Relaxed point defects in CuGaSi2P4 (I-42m)

Each is one defect in a periodic cell, named by the atoms that it adds and removes. Nearby atoms may have rearranged, and its site needn't be the most stable one. Unless it was free, the lattice is the bulk crystal's, which may come from another functional.

One Cu vacancy (Cu7Ga8P32Si16), relaxed in r2SCAN:
63
Lattice="-10.4812 0 0 5.2406 5.2406 10.7022 0 20.9623 21.4044" pbc="T T T"
Cu -5.241 0 0
P -9.299 1.182 1.299
P -3.957 1.263 1.343
Si -10.456 2.588 2.656
P -9.132 3.887 4
P -3.888 3.888 4.003
Cu -7.86 2.621 5.348
Ga -5.241 5.241 5.351
Ga 0 5.241 5.351
P -6.594 3.888 6.695
P -1.354 3.892 6.702
Si -2.652 5.216 8.047
Si -7.829 5.265 8.047
Si -5.265 7.829 8.047
Si -0.003 7.855 8.034
P -6.423 6.423 9.403
P -1.284 6.503 9.359
Ga -7.817 7.817 10.673
Ga -2.664 7.817 10.732
Cu -5.241 10.481 10.702
Cu 0 10.481 10.702
P -6.503 9.198 12.046
P -1.28 9.201 12.037
P -9.201 11.761 12.037
P -3.978 11.765 12.046
Si 0.003 7.855 13.371
Si -7.855 10.478 13.371
Si -2.626 10.484 13.371
P -6.589 11.835 14.703
P -1.352 11.833 14.706
P -9.128 14.373 14.703
P -3.888 14.369 14.709
Cu -7.862 13.1 16.05
Cu -2.621 13.103 16.057
Ga -5.241 15.722 16.053
Ga 0 15.722 16.053
P -3.887 11.83 17.404
P 1.353 11.834 17.397
P -6.593 14.37 17.401
P -1.349 14.368 17.404
Si -2.615 15.725 18.736
Si 2.615 15.719 18.736
Si -5.238 18.347 18.736
P -3.96 14.442 20.07
P 1.263 14.438 20.061
P -6.521 17.002 20.07
P -1.263 17.005 20.061
Ga -7.905 18.386 21.375
Ga -2.576 18.386 21.434
P -6.524 19.699 22.748
P -1.182 19.78 22.703
Si -5.243 18.347 24.073
Si -0.025 18.374 24.06
Si -2.588 20.938 24.06
Si -7.893 20.987 24.06
P -6.594 22.311 25.405
P -1.353 22.315 25.411
Cu -2.619 23.582 26.759
P -3.892 22.316 28.106
P 1.352 22.315 28.103
Si -5.216 23.615 29.451
P 1.284 24.94 30.763
P -4.058 25.021 30.808
